Relaxed surfaces of TlHo3Te2 (Immm)

Miller indices refer to the conventional cell with roughly a = 4.2 Å, b = 6.2 Å, c = 13.4 Å. A slab's termination, or an adsorbate's site, needn't be the most stable one. Unless it was free, the lattice is the bulk crystal's, which may come from another functional.

A (103) slab with CO added as an adsorbate (1 C, 9 Ho, 1 O, 6 Te and 3 Tl atoms), relaxed in RPBE with the first 12 atoms held:
20
Lattice="6.2319 0 0 -3.1159 9.3537 0 0 0 21.6516" pbc="T T F"
Tl 0 0.101 6.267
Te 0 6.284 6.254
Te 3.116 3.217 6.363
Ho 3.116 0.079 6.552
Ho 3.116 6.363 6.628
Ho 0 3.174 6.661
Ho 0 0.074 9.524
Te 3.116 0.211 9.537
Te 0 3.244 9.615
Ho 3.116 3.381 9.627
Ho 0 6.404 9.576
Tl 3.116 6.404 9.576
Ho 3.118 6.475 12.527
Ho 3.118 0.314 12.585
Ho 0.005 3.402 12.598
Te 0.002 0.259 12.756
Tl 3.123 3.394 12.896
Te 0.003 6.521 12.866
C 3.119 0.85 14.952
O 3.122 1.077 16.088

A (103) slab with CO added as an adsorbate (1 C, 9 Ho, 1 O, 6 Te and 3 Tl atoms), relaxed in RPBE with the first 12 atoms held:
20
Lattice="6.2319 0 0 -3.1159 9.3537 0 0 0 21.6516" pbc="T T F"
Tl 0 0.101 6.267
Te 0 6.284 6.254
Te 3.116 3.217 6.363
Ho 3.116 0.079 6.552
Ho 3.116 6.363 6.628
Ho 0 3.174 6.661
Ho 0 0.074 9.524
Te 3.116 0.211 9.537
Te 0 3.244 9.615
Ho 3.116 3.381 9.627
Ho 0 6.404 9.576
Tl 3.116 6.404 9.576
Ho 3.127 6.546 12.513
Te 6.111 0.223 12.611
Ho 2.996 0.441 12.67
Tl 3.494 3.521 12.736
Ho 0.368 3.352 12.781
Te 0.022 6.557 12.902
C 1.971 1.851 14.208
O 1.164 2.527 14.859

A (010) slab with CO added as an adsorbate (1 C, 18 Ho, 1 O, 12 Te and 6 Tl atoms), relaxed in RPBE with the first 24 atoms held:
38
Lattice="8.5773 0 0 0 13.5808 0 0 0 21.5719" pbc="T T F"
Tl 0 0 6.248
Tl 4.289 0 6.248
Te 0 4.534 6.215
Te 4.289 4.534 6.215
Te 0 9.047 6.215
Te 4.289 9.047 6.215
Ho 2.144 2.23 6.545
Ho 6.433 2.23 6.545
Ho 2.144 11.35 6.545
Ho 6.433 11.35 6.545
Ho 2.144 6.79 6.625
Ho 6.433 6.79 6.625
Ho 0 0 9.536
Ho 4.289 0 9.536
Te 2.144 2.362 9.536
Te 6.433 2.362 9.536
Ho 0 4.627 9.536
Ho 4.289 4.627 9.536
Tl 2.144 6.79 9.536
Tl 6.433 6.79 9.536
Ho 0 8.954 9.536
Ho 4.289 8.954 9.536
Te 2.144 11.219 9.536
Te 6.433 11.219 9.536
Ho 2.146 6.803 12.447
Ho 6.435 2.508 12.486
Ho 6.433 6.823 12.454
Ho 6.435 11.085 12.484
Ho 2.145 11.6 12.62
Tl 4.646 0.02 12.7
Tl 8.223 0.02 12.703
Ho 2.144 2.217 12.658
Te 0.036 4.602 12.897
Te 4.254 4.6 12.899
Te 0.064 9.041 12.882
Te 4.227 9.042 12.883
C 2.148 13.523 13.853
O 2.15 0.999 14.549

A (010) slab with CO added as an adsorbate (1 C, 18 Ho, 1 O, 12 Te and 6 Tl atoms), relaxed in RPBE with the first 24 atoms held:
38
Lattice="8.5773 0 0 0 13.5808 0 0 0 21.5719" pbc="T T F"
Tl 0 0 6.248
Tl 4.289 0 6.248
Te 0 4.534 6.215
Te 4.289 4.534 6.215
Te 0 9.047 6.215
Te 4.289 9.047 6.215
Ho 2.144 2.23 6.545
Ho 6.433 2.23 6.545
Ho 2.144 11.35 6.545
Ho 6.433 11.35 6.545
Ho 2.144 6.79 6.625
Ho 6.433 6.79 6.625
Ho 0 0 9.536
Ho 4.289 0 9.536
Te 2.144 2.362 9.536
Te 6.433 2.362 9.536
Ho 0 4.627 9.536
Ho 4.289 4.627 9.536
Tl 2.144 6.79 9.536
Tl 6.433 6.79 9.536
Ho 0 8.954 9.536
Ho 4.289 8.954 9.536
Te 2.144 11.219 9.536
Te 6.433 11.219 9.536
Ho 2.144 2.24 12.528
Ho 6.432 2.24 12.519
Ho 2.145 6.79 12.525
Ho 6.433 6.79 12.452
Ho 2.144 11.341 12.528
Ho 6.432 11.341 12.519
Tl 0.002 0 12.792
Tl 4.286 0 12.792
Te 4.304 4.516 12.829
Te 8.561 4.515 12.826
Te 4.304 9.065 12.829
Te 8.561 9.065 12.826
C 2.115 6.79 15.014
O 2.095 6.79 16.166

A (010) slab (18 Ho, 12 Te and 6 Tl atoms), relaxed in RPBE with the first 24 atoms held:
36
Lattice="8.5773 0 0 0 13.5808 0 0 0 21.5719" pbc="T T F"
Tl 0 0 6.248
Tl 4.289 0 6.248
Te 0 4.534 6.215
Te 4.289 4.534 6.215
Te 0 9.047 6.215
Te 4.289 9.047 6.215
Ho 2.144 2.23 6.545
Ho 6.433 2.23 6.545
Ho 2.144 11.35 6.545
Ho 6.433 11.35 6.545
Ho 2.144 6.79 6.625
Ho 6.433 6.79 6.625
Ho 0 0 9.536
Ho 4.289 0 9.536
Te 2.144 2.362 9.536
Te 6.433 2.362 9.536
Ho 0 4.627 9.536
Ho 4.289 4.627 9.536
Tl 2.144 6.79 9.536
Tl 6.433 6.79 9.536
Ho 0 8.954 9.536
Ho 4.289 8.954 9.536
Te 2.144 11.219 9.536
Te 6.433 11.219 9.536
Ho 2.144 6.792 12.449
Ho 6.433 6.792 12.449
Ho 2.144 2.238 12.523
Ho 6.433 2.244 12.524
Ho 2.144 11.347 12.523
Ho 6.433 11.341 12.523
Tl 4.292 0.002 12.802
Tl 8.574 0.002 12.802
Te 0.001 4.537 12.857
Te 4.288 4.537 12.857
Te 0.001 9.047 12.856
Te 4.288 9.047 12.856
